Relaxed structures: Fm-3m NaCl(100) on P42/mnm MgH2(100)

5 cells of NaCl(100) on 6 of MgH2(100), with [031] along [010]; the film is strained by +2.1% and +1.8% in the plane and −0.5% along its normal. The learned potential PET-MAD placed the film on the substrate, for up to three pairs of terminations. DFT then relaxed up to 6 Å on each side of the interface, with the rest of the substrate held and the rest of the film rigid, and the same atoms of each slab alone.

The interface (35 Cl, 108 H, 54 Mg and 35 Na atoms), relaxed in r2SCAN+rVV10:
232
Lattice="0 8.9351 0 -8.9631 0 0 0 0 51.84" pbc="T T F"
H -7.473 0.658 6.691
H -4.485 0.658 6.691
H -1.498 0.658 6.691
H -7.473 5.125 6.691
H -4.485 5.125 6.691
H -1.498 5.125 6.691
Mg -5.978 0.104 7.658
Mg -2.99 0.104 7.658
Mg -0.003 0.104 7.658
Mg -5.978 4.572 7.658
Mg -2.99 4.572 7.658
Mg -0.003 4.572 7.658
H -7.471 3.487 8.491
H -4.484 3.487 8.491
H -1.496 3.487 8.491
H -7.471 7.955 8.491
H -4.484 7.955 8.491
H -1.496 7.955 8.491
H -5.975 1.291 9.119
H -2.987 1.291 9.119
H 0.001 1.291 9.119
H -5.975 5.758 9.119
H -2.987 5.758 9.119
H 0.001 5.758 9.119
Mg -7.467 2.234 9.93
Mg -4.48 2.234 9.93
Mg -1.492 2.234 9.93
Mg -7.467 6.702 9.93
Mg -4.48 6.702 9.93
Mg -1.492 6.702 9.93
H -8.961 3.107 10.8
H -5.974 3.107 10.8
H -2.986 3.107 10.8
H -8.961 7.575 10.8
H -5.974 7.575 10.8
H -2.986 7.575 10.8
H -7.468 0.877 11.3
H -4.481 0.877 11.3
H -1.493 0.877 11.3
H -7.468 5.345 11.3
H -4.481 5.345 11.3
H -1.493 5.345 11.3
Mg -5.975 0 12.151
Mg -2.988 0 12.151
Mg 0 0 12.151
Mg -5.975 4.468 12.151
Mg -2.988 4.468 12.151
Mg 0 4.468 12.151
H -7.469 3.596 13.023
H -4.482 3.596 13.023
H -1.494 3.596 13.023
H -7.469 8.063 13.023
H -4.482 8.063 13.023
H -1.494 8.063 13.023
H -5.975 1.362 13.513
H -2.988 1.362 13.513
H 0 1.362 13.513
H -5.975 5.829 13.513
H -2.988 5.829 13.513
H 0 5.829 13.513
Mg -7.469 2.234 14.385
Mg -4.482 2.234 14.385
Mg -1.494 2.234 14.385
Mg -7.469 6.701 14.385
Mg -4.482 6.701 14.385
Mg -1.494 6.701 14.385
H -5.975 3.106 15.257
H -2.988 3.106 15.257
H 0 3.106 15.257
H -5.975 7.573 15.257
H -2.988 7.573 15.257
H 0 7.573 15.257
H -7.469 0.872 15.746
H -4.482 0.872 15.746
H -1.494 0.872 15.746
H -7.469 5.34 15.746
H -4.482 5.34 15.746
H -1.494 5.34 15.746
Mg -5.975 0 16.618
Mg -2.988 0 16.618
Mg 0 0 16.618
Mg -5.975 4.468 16.618
Mg -2.988 4.468 16.618
Mg 0 4.468 16.618
H -7.469 3.596 17.49
H -4.482 3.596 17.49
H -1.494 3.596 17.49
H -7.469 8.063 17.49
H -4.482 8.063 17.49
H -1.494 8.063 17.49
H -5.975 1.362 17.98
H -2.988 1.362 17.98
H 0 1.362 17.98
H -5.975 5.829 17.98
H -2.988 5.829 17.98
H 0 5.829 17.98
Mg -7.469 2.234 18.852
Mg -4.482 2.234 18.852
Mg -1.494 2.234 18.852
Mg -7.469 6.701 18.852
Mg -4.482 6.701 18.852
Mg -1.494 6.701 18.852
H -5.975 3.106 19.724
H -2.988 3.106 19.724
H 0 3.106 19.724
H -5.975 7.573 19.724
H -2.988 7.573 19.724
H 0 7.573 19.724
H -7.469 0.872 20.214
H -4.482 0.872 20.214
H -1.494 0.872 20.214
H -7.469 5.34 20.214
H -4.482 5.34 20.214
H -1.494 5.34 20.214
Mg -5.97 0.001 21.078
Mg -2.991 0.01 21.073
Mg -5.968 4.447 21.104
Mg -3.002 4.446 21.093
Mg -8.96 4.46 21.073
Mg -8.961 8.924 21.077
H -1.487 3.565 21.943
H -7.454 8.043 21.889
H -4.472 8.065 21.918
H -1.51 8.053 21.884
H -4.488 3.531 21.967
H -7.48 3.559 21.961
H -5.912 5.839 22.419
H -0.02 5.836 22.372
H -8.944 1.309 22.516
H -5.991 1.294 22.519
H -3.01 1.329 22.482
H -3.012 5.804 22.46
Mg -7.446 6.697 23.226
Mg -1.51 6.706 23.229
Mg -1.5 2.227 23.311
Mg -4.45 6.78 23.321
Mg -7.474 2.208 23.372
Mg -4.501 2.151 23.414
H -0.019 7.657 23.89
H -6.017 3.133 24.122
H -2.986 3.159 24.092
H -5.949 7.645 24.102
H -2.926 7.691 24.143
H -0.003 3.129 24.252
H -7.499 5.31 24.445
H -1.495 0.995 24.725
H -1.507 5.497 24.711
H -4.485 5.508 24.782
H -4.516 0.924 24.962
H -7.417 0.975 24.985
Mg -8.921 8.762 25.328
Mg -5.997 4.474 25.419
Mg -3.058 4.367 25.493
Mg -0.032 4.553 25.526
Mg -2.918 0.016 25.699
Mg -5.966 8.515 25.818
H -7.599 7.592 26.034
H -4.584 3.493 26.192
H -4.282 7.824 26.405
H -1.569 3.893 26.498
H -1.293 8.37 26.513
H -7.438 4.448 26.606
Cl -2.983 1.208 28.279
Cl -6.4 8.611 28.456
Na -0.311 0.156 28.639
Na -5.576 2.346 28.55
Na -7.409 5.6 28.618
Na -3.753 7.468 28.617
Cl -8.336 2.767 28.73
Na -1.933 3.791 28.691
Cl -4.686 4.949 28.691
Cl -1.069 6.409 28.681
Cl -5.549 2.108 31.348
Na -6.475 8.383 31.331
Cl -0.236 0.247 31.374
Na -2.906 1.187 31.351
Na -8.263 2.947 31.397
Cl -2.019 3.824 31.404
Na -4.682 4.801 31.403
Cl -7.361 5.681 31.366
Na -1.105 6.503 31.394
Cl -3.788 7.494 31.365
Na -0.205 0.295 34.142
Cl -2.894 1.189 34.142
Na -5.583 2.082 34.142
Cl -8.272 2.976 34.142
Na -1.998 3.869 34.142
Cl -4.687 4.763 34.142
Na -7.375 5.656 34.142
Cl -1.101 6.55 34.142
Na -3.79 7.443 34.142
Cl -6.479 8.337 34.142
Cl -0.205 0.295 36.902
Na -2.894 1.189 36.902
Cl -5.583 2.082 36.902
Na -8.272 2.976 36.902
Cl -1.998 3.869 36.902
Na -4.687 4.763 36.902
Cl -7.375 5.656 36.902
Na -1.101 6.55 36.902
Cl -3.79 7.443 36.902
Na -6.479 8.337 36.902
Na -0.205 0.295 39.662
Cl -2.894 1.189 39.662
Na -5.583 2.082 39.662
Cl -8.272 2.976 39.662
Na -1.998 3.869 39.662
Cl -4.687 4.763 39.662
Na -7.375 5.656 39.662
Cl -1.101 6.55 39.662
Na -3.79 7.443 39.662
Cl -6.479 8.337 39.662
Cl -0.204 0.294 42.412
Na -2.881 1.194 42.442
Cl -5.582 2.081 42.412
Na -8.258 2.981 42.442
Cl -1.997 3.868 42.412
Na -4.673 4.768 42.442
Cl -7.375 5.655 42.412
Na -1.088 6.555 42.442
Cl -3.789 7.442 42.412
Na -6.466 8.342 42.442
Na -0.199 0.295 45.132
Na -5.577 2.082 45.132
Na -1.992 3.869 45.132
Na -7.37 5.656 45.132
Na -3.785 7.443 45.132
Cl -2.89 1.186 45.235
Cl -8.268 2.973 45.235
Cl -4.683 4.76 45.235
Cl -1.098 6.547 45.235
Cl -6.476 8.334 45.235

The strained slab of Fm-3m NaCl(100) alone (35 Cl and 35 Na atoms), relaxed in r2SCAN+rVV10:
70
Lattice="0 8.9351 0 -8.9631 0 0 0 0 30.24" pbc="T T F"
Cl -2.887 1.165 6.791
Cl -8.265 2.953 6.788
Cl -4.676 4.739 6.791
Cl -1.095 6.527 6.791
Cl -6.47 8.315 6.789
Na -0.196 0.268 6.894
Na -5.571 2.063 6.895
Na -1.98 3.845 6.893
Na -7.364 5.635 6.893
Na -3.782 7.419 6.895
Cl -0.2 0.273 9.608
Na -2.887 1.166 9.574
Cl -5.58 2.06 9.608
Na -8.264 2.953 9.573
Cl -1.993 3.847 9.609
Na -4.68 4.741 9.574
Cl -7.372 5.634 9.607
Na -1.094 6.528 9.575
Cl -3.787 7.42 9.609
Na -6.471 8.316 9.573
Na -0.204 0.275 12.359
Cl -2.893 1.169 12.359
Na -5.581 2.062 12.359
Cl -8.27 2.956 12.359
Na -1.996 3.849 12.359
Cl -4.685 4.743 12.359
Na -7.374 5.636 12.359
Cl -1.1 6.53 12.359
Na -3.789 7.423 12.359
Cl -6.478 8.317 12.359
Cl -0.204 0.275 15.119
Na -2.893 1.169 15.119
Cl -5.581 2.062 15.119
Na -8.27 2.956 15.119
Cl -1.996 3.849 15.119
Na -4.685 4.743 15.119
Cl -7.374 5.636 15.119
Na -1.1 6.53 15.119
Cl -3.789 7.423 15.119
Na -6.478 8.317 15.119
Na -0.204 0.275 17.879
Cl -2.893 1.169 17.879
Na -5.581 2.062 17.879
Cl -8.27 2.956 17.879
Na -1.996 3.849 17.879
Cl -4.685 4.743 17.879
Na -7.374 5.636 17.879
Cl -1.1 6.53 17.879
Na -3.789 7.423 17.879
Cl -6.478 8.317 17.879
Cl -0.203 0.274 20.629
Cl -5.58 2.061 20.629
Cl -1.995 3.848 20.629
Cl -7.373 5.635 20.629
Cl -3.788 7.422 20.629
Na -2.879 1.174 20.659
Na -8.257 2.961 20.659
Na -4.672 4.748 20.659
Na -1.086 6.535 20.659
Na -6.464 8.322 20.659
Na -0.198 0.275 23.349
Na -5.576 2.062 23.349
Na -1.99 3.849 23.349
Na -7.368 5.636 23.349
Na -3.783 7.423 23.349
Cl -2.889 1.166 23.452
Cl -8.267 2.953 23.452
Cl -4.681 4.74 23.452
Cl -1.096 6.527 23.452
Cl -6.474 8.314 23.452
